Relaxed structures: amorphous Zr58Hf15Sc14Ta13 oxide

A learned potential made each cell by melting and quenching, and DFT then relaxed it at 0 K.

A cell of the glass, with its volume free (Hf5O64Sc4Ta4Zr19), relaxed in r2SCAN+rVV10:
96
Lattice="10.6643 0 0 0 10.6643 0 0 0 10.6643" pbc="T T T"
O 1.654 1.214 0.08
O 7.944 6.715 0.071
O 4.164 0.912 0.33
Zr 10.643 2.55 0.289
O 1.726 3.686 0.365
Zr 3.953 7.84 0.535
Zr 1.371 5.653 0.619
O 5.779 9.014 0.723
O 9.888 4.545 0.81
O 8.799 8.941 1.137
O 4.099 3.334 1.229
O 6.73 4.311 1.214
O 6.534 1.165 1.411
O 5.56 6.544 1.381
Hf 2.289 10.5 1.48
O 9.367 1.747 1.759
O 0.525 9.92 1.833
O 3.078 6.146 1.919
O 0.655 6.676 2.205
Zr 7.06 8.167 2.167
O 3.447 8.942 2.235
Sc 4.603 1.643 2.401
Zr 7.502 2.651 2.36
Zr 4.821 4.835 2.382
Hf 9.452 10.529 2.518
O 2.498 1.467 2.731
Zr 9.679 5.5 2.825
O 0.842 4.192 3.122
O 8.059 6.695 3.119
O 5.672 3.082 3.3
O 7.765 9.71 3.294
O 5.072 0.018 3.511
O 8.623 3.954 3.469
O 3.27 4.342 3.727
Hf 1.949 6.013 3.737
O 5.789 8.157 3.85
Ta 4.004 9.097 4.111
O 7.779 1.635 4.17
Zr 1.821 2.776 4.244
O 10.181 0.021 4.31
O 5.543 5.403 4.267
O 3.186 7.375 4.55
O 0.025 6.146 4.571
O 2.384 9.957 4.556
Sc 6.776 0.002 4.767
O 3.872 2.087 5.045
Sc 6.829 6.743 5.069
Zr 8.434 3.308 5.449
Zr 4.638 3.965 5.362
O 10.45 3.174 5.587
Zr 0.713 10.103 5.734
O 8.187 5.297 5.832
O 8.27 7.983 5.805
O 1.578 1.502 5.915
O 4.644 10.003 5.919
O 2.382 4.08 5.96
O 6.321 2.969 6.073
Hf 9.815 6.77 6.286
O 0.42 8.259 6.309
Zr 3.429 1.074 6.739
O 5.805 7.645 6.688
O 7.551 10.514 6.703
O 5.004 4.816 7.205
Zr 0.967 3.398 7.268
O 8.385 2.634 7.446
Zr 4.22 8.665 7.437
O 10.486 0.194 7.459
O 10.577 5.29 7.513
O 3.121 6.96 7.464
Sc 7.369 8.633 7.476
O 2.494 10.002 7.492
Zr 6.335 3.147 8.092
Zr 8.663 0.792 8.217
O 4.548 2.049 8.185
O 2.042 1.837 8.339
O 8.833 7.203 8.319
Ta 3.815 5.625 8.518
O 2.546 4.261 8.661
O 5.353 9.633 8.697
Zr 1.182 0.004 9.066
O 10.431 3.452 9.134
O 7.52 4.666 9.087
Hf 9.493 5.229 9.227
O 8.075 9.578 9.243
O 6.964 1.53 9.289
O 5.211 6.824 9.487
O 0.155 9.066 9.626
O 5.035 4.243 9.691
O 9.986 0.989 9.814
Ta 9.263 8.238 10.047
Zr 3.321 2.718 10.084
O 2.815 6.47 10.113
O 10.579 6.633 10.179
Zr 5.895 0.118 10.346
O 2.765 9.329 10.431
Ta 6.442 5.57 10.462

A cell of the glass, with its volume free (Hf5O68Sc5Ta5Zr19), relaxed in r2SCAN+rVV10:
102
Lattice="10.8176 0 0 0 10.8176 0 0 0 10.8176" pbc="T T T"
O 0.587 8.357 0.21
O 4.883 10.605 0.206
O 3.486 8.202 0.44
O 5.567 3.45 0.789
O 8.79 3.371 0.792
O 4.504 5.877 0.872
O 6.687 8.364 1.064
O 10.309 0.634 1.188
O 3.409 2.097 1.225
O 0.692 3.099 1.237
Ta 3.781 4.098 1.254
O 8.376 6.194 1.259
Zr 5.445 1.452 1.458
Zr 1.681 7.182 1.508
Hf 1.536 1.086 1.609
O 10.794 5.573 1.626
O 7.149 10.811 1.566
Zr 4.916 7.726 1.952
O 9.328 8.552 1.968
Zr 8.73 1.719 2.056
O 2.384 5.102 2.35
O 6.907 2.371 2.674
Ta 9.483 6.742 2.682
O 1.827 10.346 2.734
Zr 7.754 9.294 2.825
Zr 0.616 4.015 3.049
O 3.117 7.487 2.986
O 4.323 3.883 3.148
O 0.505 7.528 3.134
O 5.605 9.278 3.331
O 4.871 1.132 3.442
O 1.669 2.176 3.378
O 5.375 6.517 3.515
O 9.749 2.681 3.566
O 8.388 0.268 3.661
O 7.88 7.377 3.675
O 10.061 5.286 4.036
Zr 3.548 5.733 4.127
O 7.355 4.519 4.188
Zr 5.857 3.178 4.25
Sc 1.244 9.168 4.253
Ta 4.731 10.438 4.628
O 10.043 9.253 4.763
O 1.84 4.155 4.854
O 3.338 9.262 4.967
Sc 8.966 3.888 5.136
Hf 6.829 6.362 5.141
Zr 9.414 0.337 5.341
Hf 2.022 2.009 5.335
O 0.603 0.661 5.438
O 5.049 4.945 5.404
O 3.644 0.966 5.768
O 2.632 6.481 5.774
O 8.688 6.875 5.982
O 5.946 10.528 6.028
O 5.943 2.437 6.076
O 5.854 7.775 6.237
O 8.973 2.094 6.28
O 1.215 8.7 6.274
Hf 1.209 5.164 6.554
Zr 9.971 8.371 6.649
O 10.105 4.39 6.733
O 7.306 4.939 6.75
O 8.53 9.917 6.739
Sc 3.08 8.307 6.787
O 1.242 2.802 7.091
O 3.717 3.227 7.192
Hf 5.452 4.411 7.348
O 0.052 6.63 7.391
Zr 5.005 1.21 7.503
Zr 6.76 9.026 7.509
Sc 8.822 5.726 7.816
Zr 10.104 2.493 7.944
O 4.094 9.903 7.911
O 4.727 5.973 8.221
O 2.11 5.131 8.261
O 8.241 7.69 8.297
O 6.502 0.11 8.584
O 10.693 8.975 8.603
O 5.934 2.912 8.667
Ta 2.527 3.095 8.725
O 2.64 7.958 8.823
O 10.11 0.81 8.909
O 3.379 1.4 8.956
O 8.949 3.716 9.069
Zr 0.701 7.222 9.278
O 0.717 3.178 9.481
O 6.176 8.591 9.487
O 7.066 5.522 9.69
Sc 3.609 6.264 9.74
O 9.794 6.141 9.795
Zr 3.365 9.804 9.825
O 3.395 4.05 10.147
Zr 7.14 3.517 10.185
Zr 10.519 10.195 10.246
O 8.543 9.521 10.343
Zr 7.822 7.239 10.367
Ta 6.799 10.273 10.426
O 1.704 6.007 10.634
O 1.757 10.791 10.596
O 7.033 1.489 10.684
Zr 10.371 4.325 10.777

A cell of the glass, with its volume free (Hf5O64Sc4Ta4Zr19), relaxed in r2SCAN+rVV10:
96
Lattice="10.5107 0 0 0 10.5107 0 0 0 10.5107" pbc="T T T"
Zr 2.571 8.333 0.093
Zr 5.31 0.706 0.239
Zr 2.765 3.957 0.349
O 9.027 2.352 0.356
O 0.877 7.116 0.369
O 7.348 4.356 0.543
O 9.709 10.101 0.723
O 3.944 6.985 1.027
Hf 0.14 1.4 1.094
Zr 5.68 5.442 1.09
O 1.981 2.258 1.298
Zr 7.984 8.952 1.331
O 5.849 9.492 1.447
O 8.797 7.175 1.53
O 6.962 1.315 1.555
O 1.484 4.989 1.683
O 4.449 1.239 1.948
O 3.075 9.224 1.853
O 4.036 4.309 1.986
Zr 7.996 3.029 2.076
Hf 0.084 6.487 2.202
O 6.291 7.047 2.299
Ta 4.566 8.224 2.466
O 9.861 2.438 2.713
O 9.23 4.898 2.72
O 0.917 0.452 2.778
O 0.723 8.292 2.84
O 6.542 4.407 2.852
Zr 2.785 1.484 3.113
O 7.817 9.611 3.238
Zr 6.233 0.464 3.294
Sc 2.835 5.18 3.283
Zr 7.652 6.075 3.651
O 3.846 6.951 3.74
O 4.854 9.532 3.879
O 7.373 2.188 4.01
O 0.907 5.731 4.06
O 1.983 3.17 4.155
Zr 10.428 3.699 4.214
Ta 0.754 9.568 4.167
O 9.196 7.405 4.252
O 4.549 1.624 4.456
O 2.461 10.475 4.547
Sc 5.694 3.393 4.557
O 6.615 7.645 4.782
O 4.015 4.55 4.876
O 9.636 9.969 5.119
O 8.975 4.931 5.195
O 6.465 5.199 5.202
Ta 7.98 8.789 5.36
O 6.795 10.496 5.369
O 9.948 2.217 5.494
Sc 4.863 6.604 5.523
O 1.194 8.16 5.482
Hf 10.433 6.462 5.746
Zr 4.207 10.37 5.766
Zr 8.167 1.502 6.105
Zr 2.621 4.064 6.316
O 4.233 8.439 6.254
O 6.331 2.579 6.401
O 0.659 4.488 6.351
O 8.599 7.008 6.62
Hf 7.661 5.101 6.841
O 3.242 6.13 6.773
O 2.529 10.149 7.001
O 7.725 9.177 7.211
O 8.579 3.272 7.345
O 6.08 6.563 7.332
Zr 2.405 8.114 7.267
O 2.056 2.343 7.351
O 4.608 0.947 7.485
Sc 0.076 2.615 7.634
O 4.135 3.99 7.636
O 0.778 6.807 7.562
O 9.321 0.855 7.756
Ta 5.337 2.606 8.16
O 6.48 4.232 8.362
Zr 4.589 5.89 8.618
Zr 7.565 7.631 8.631
Hf 2.591 0.708 8.697
O 8.563 5.637 8.743
O 3.481 7.58 8.947
O 1.388 9.257 9.035
O 9.553 7.927 9.116
O 10.313 3.917 9.231
Zr 9.776 9.918 9.174
Zr 0.197 5.984 9.253
Zr 8.229 3.573 9.434
O 2.138 5.134 9.367
O 6.567 1.883 9.451
O 0.754 1.163 9.564
O 3.903 2.129 9.661
O 6.13 6.714 9.91
O 7.602 9.373 9.851
O 3.768 10.077 9.958
O 4.608 4.553 10.123

A cell of the glass, with its volume free (Hf5O67Sc6Ta4Zr19), relaxed in r2SCAN+rVV10:
101
Lattice="10.7139 0 0 0 10.7139 0 0 0 10.7139" pbc="T T T"
Hf 2.295 10.101 0.094
O 10.709 3.53 0.43
O 2.485 6.469 0.358
O 4.656 1.492 0.623
Zr 6.948 1.772 0.551
Hf 7.01 5.217 0.632
O 6.79 10.368 0.594
Zr 10.502 1.515 0.857
O 3.19 3.637 1.089
O 10.614 6.216 1.057
O 3.79 9.323 1.065
O 1.145 8.614 1.178
O 6.075 3.545 1.346
Zr 8.151 9.091 1.323
Sc 1.412 4.775 1.392
O 5.164 6.045 1.54
O 7.596 7.053 1.484
O 8.622 2.148 1.626
O 1.355 0.224 1.869
O 9.594 10.51 1.918
Sc 2.947 7.613 2.072
O 8.283 4.723 2.192
Sc 5.222 10.279 2.181
Zr 4.572 2.751 2.417
O 9.71 8.17 2.432
O 6.28 1.273 2.679
O 0.431 2.361 2.702
O 3.541 0.921 2.819
O 6.767 9.052 2.79
Zr 9.427 6.235 2.904
Ta 0.254 9.502 2.909
O 2.394 5.909 2.98
O 0.126 4.697 3.115
Zr 6.104 7.099 3.091
Sc 9.292 3.214 3.181
O 4.403 8.165 3.417
Ta 1.885 1.467 3.553
O 1.959 8.878 3.638
O 2.746 3.157 3.916
O 0.41 0.35 4.244
O 7.936 6.939 4.171
O 5.311 2.844 4.382
O 5.096 10.411 4.473
Zr 1.417 5.342 4.64
O 10.639 6.739 4.603
O 9.962 9.143 4.726
Zr 6.464 1.061 4.791
O 8.906 1.835 4.781
O 5.737 5.872 4.777
O 8.818 4.406 4.889
Zr 3.483 9.326 4.972
O 2.679 0.99 5.384
Ta 9.576 0.118 5.612
O 7.727 10.408 5.563
Zr 7.635 5.785 5.783
Hf 3.931 2.822 5.853
O 0.647 3.882 5.85
O 3.032 4.708 5.971
O 3.696 7.643 6.011
Zr 10.543 7.893 6.3
Zr 9.552 3.156 6.475
Hf 4.605 5.932 6.491
O 1.467 9.277 6.587
O 0.14 1.227 6.723
O 5.513 1.533 6.659
O 1.301 6.513 6.695
O 5.308 4.038 6.857
O 3.784 10.025 6.967
O 8.872 6.961 7.091
O 6.337 6.64 7.217
Zr 1.993 0.572 7.312
O 9.603 9.719 7.279
O 8.315 1.665 7.393
O 7.987 4.255 7.351
O 2.748 2.482 7.64
Zr 1.595 4.698 7.773
Sc 2.768 8.072 7.866
Zr 6.523 2.963 8.128
O 10.588 3.655 8.201
O 3.457 6.087 8.271
Zr 5.105 10.179 8.48
Zr 8.365 0.041 8.587
O 6.998 9.189 8.575
Zr 7.494 7.186 8.752
O 0.427 6.15 9.086
O 4.287 8.549 9.087
O 3.386 0.402 9.203
O 6.475 1.073 9.152
O 4.909 3.552 9.433
O 1.461 8.814 9.408
O 2.337 4.208 9.606
Sc 9.579 4.304 9.739
O 5.964 6.17 9.774
Hf 3.301 2.417 10
O 7.646 3.429 9.997
O 8.481 5.922 9.975
O 9.213 0.828 10.123
Zr 4.024 5.475 10.2
O 9.3 8.429 10.173
O 1.469 1.28 10.304
Ta 0.247 7.471 10.392

A cell of the glass, with its volume free (Hf5O66Sc4Ta4Zr20), relaxed in r2SCAN+rVV10:
99
Lattice="10.7378 0 0 0 10.7378 0 0 0 10.7378" pbc="T T T"
O 8.004 8.281 0.273
O 6.968 1.412 0.381
Zr 2.951 3.026 0.435
Zr 6.287 3.422 0.592
O 0.761 10.041 0.65
O 8.902 10.465 0.782
Ta 10.053 8.898 0.926
Zr 6.794 6.615 0.954
Zr 6.822 10.04 0.959
Zr 2.744 10.312 1.001
O 0.236 5.593 1.151
O 3.383 8.257 1.26
Sc 9.117 1.712 1.359
O 4.717 2.488 1.594
O 0.051 2.998 1.611
O 8.134 3.483 1.728
O 5.568 5.16 1.694
Sc 2.257 6.488 1.73
O 4.804 10.399 1.784
O 2.7 4.45 1.916
O 2.397 1.368 2.114
O 0.678 7.827 2.084
Zr 9.648 4.684 2.358
O 8.328 6.332 2.403
O 6.318 8.296 2.412
O 7.174 0.59 2.671
O 9.501 9.108 2.906
Hf 5.32 1.227 3.18
O 10.071 1.168 3.209
Zr 1.045 2.335 3.211
Hf 4.371 8.57 3.171
Zr 4.276 4.664 3.272
O 3.637 6.638 3.255
O 2.328 9.407 3.391
O 5.663 3.195 3.664
Sc 7.969 7.967 3.753
Ta 0.456 8.453 3.89
O 10.602 3.99 4.069
O 2.745 3.457 4.251
Zr 8.419 0.691 4.379
O 4.416 10.514 4.354
O 8.209 2.821 4.598
O 9.961 7.188 4.568
O 5.437 5.343 4.955
O 7.629 9.688 5.007
O 0.27 9.93 5.034
O 6.408 1.24 5.062
O 5.003 8.216 5.132
O 1.937 1.313 5.251
O 1.858 7.799 5.264
O 7.518 7 5.379
Hf 2.502 10.149 5.358
Zr 6.442 3.561 5.467
Zr 9.719 3.237 5.887
O 9.606 1.113 6.019
O 4.582 2.856 6.131
Ta 2.646 3.013 6.143
Zr 5.788 10.309 6.152
O 8.446 4.74 6.33
Hf 9.221 6.667 6.428
Zr 5.77 6.809 6.443
O 2.821 4.904 6.556
O 0.352 5.884 6.564
Ta 2.068 6.616 6.781
O 0.785 3.143 6.888
O 3.878 10.457 6.876
Zr 10.364 10.289 7.112
O 1.577 9.66 7.18
O 6.068 4.572 7.379
O 9.534 8.396 7.355
O 6.385 8.753 7.386
O 3.991 7.086 7.579
O 6.158 1.148 7.693
O 8.822 2.752 7.812
O 3.068 2.171 7.919
O 7.74 6.63 8.024
Sc 5.026 2.898 8.19
Zr 2.596 0.239 8.465
O 0.605 0.836 8.461
Zr 7.876 4.589 8.53
O 1.631 7.106 8.532
O 8.8 10.421 8.453
Zr 7.819 8.602 8.805
Zr 0.004 2.763 8.918
O 9.925 4.837 8.933
Hf 7.626 1.179 9.152
O 6.766 3.064 9.331
Zr 3.712 7.559 9.637
O 3.166 9.48 9.737
O 6.636 10.107 9.719
O 1.406 3.787 9.929
Zr 0.589 5.891 9.922
O 9.377 2.01 10.137
O 4.462 3.657 10.055
O 5.605 7.428 10.2
O 10.328 7.705 10.224
O 2.85 1.122 10.358
O 7.432 5.179 10.476
O 2.616 6.162 10.568

A cell of the glass, with its volume free (Hf5O68Sc5Ta5Zr19), relaxed in r2SCAN+rVV10:
102
Lattice="10.8567 0 0 0 10.8567 0 0 0 10.8567" pbc="T T T"
O 1.393 5.368 0.135
Zr 1.831 9.556 0.108
O 3.517 8.437 0.209
O 8.424 9.134 0.225
O 9.368 6.606 0.326
O 5.806 2.98 0.381
O 6.576 5.303 0.438
O 1.636 0.734 0.482
O 0.442 2.97 0.581
Zr 7.274 7.282 0.879
O 9.459 1.147 1.06
O 0.359 8.295 1.063
O 6.879 0.545 1.292
O 4.337 0.529 1.538
O 3.108 3.016 1.451
O 8.535 3.641 1.541
Zr 0.139 6.214 1.531
Zr 4.649 4.328 1.635
O 5.871 8.465 1.629
Ta 8.475 10.318 1.797
Ta 10.272 2.683 2.104
Zr 2.543 1.251 2.344
Zr 4.105 8.323 2.284
O 4.283 6.225 2.358
O 2.298 9.79 2.384
O 10.171 10.17 2.611
O 7.383 6.056 2.739
O 1.767 7.034 2.69
O 8.093 8.516 2.671
O 10.78 4.512 2.765
O 5.881 2.941 2.954
O 0.74 1.824 3.134
Zr 5.726 0.655 3.159
Hf 0.591 8.787 3.165
O 10.143 7.161 3.319
Zr 7.546 4.084 3.358
O 7.692 0.034 3.529
O 3.685 4.121 3.72
O 4.802 9.839 3.775
O 9.091 2.761 3.956
Zr 2.905 5.953 4.045
O 3.761 1.334 4.059
Ta 8.287 7.22 4.054
O 3.772 7.754 4.457
Sc 10.442 4.354 4.837
O 8.613 5.303 4.795
O 6.286 4.394 4.99
O 1.338 9.146 5.012
Sc 8.417 1.034 5.091
Hf 4.743 2.997 5.105
O 6.228 1.47 5.162
O 1.139 5.545 5.18
O 6.814 7.745 5.242
Zr 3.263 9.83 5.232
O 9.93 10.757 5.287
O 9.267 7.781 5.696
O 3.664 5.558 5.982
O 0.54 3.235 6.258
Sc 4.904 7.266 6.263
O 2.137 0.263 6.472
O 3.262 2.795 6.544
O 8.29 2.469 6.748
Zr 0.292 10.284 6.677
Hf 2.142 4.494 6.763
Zr 7.349 4.576 6.769
O 3.704 8.858 6.836
O 7.632 10.714 6.832
Zr 7.761 8.671 6.96
O 5.798 3.116 7.082
O 9.473 4.837 7.132
Sc 10.278 6.794 7.144
O 6.07 5.972 7.335
O 4.817 0.541 7.433
Ta 6.494 1.361 7.438
O 5.966 8.531 7.599
Hf 10.04 2.839 7.704
O 10.663 8.718 7.785
O 1.146 6.025 7.888
O 10.332 0.836 7.979
Zr 2.97 1.296 8.052
O 8.692 7.478 8.406
O 2.671 4.409 8.702
O 3.908 6.914 8.681
O 1.26 2.285 8.935
O 7.258 4.509 8.909
Zr 4.476 8.985 8.993
O 2.791 10.254 9.155
O 6.907 1.704 9.258
Zr 5.601 5.733 9.42
Ta 2.304 6.212 9.489
O 9.435 2.835 9.614
O 1.226 7.773 9.719
O 3.814 1.973 9.76
O 5.692 10.223 9.8
Zr 9.975 8.272 9.921
O 6.148 7.488 10.023
O 10.781 10.105 10.102
Zr 10.759 1.236 10.172
Sc 2.344 3.334 10.445
Zr 7.624 3.447 10.536
O 3.94 5.113 10.644
Hf 5.376 1.037 10.74
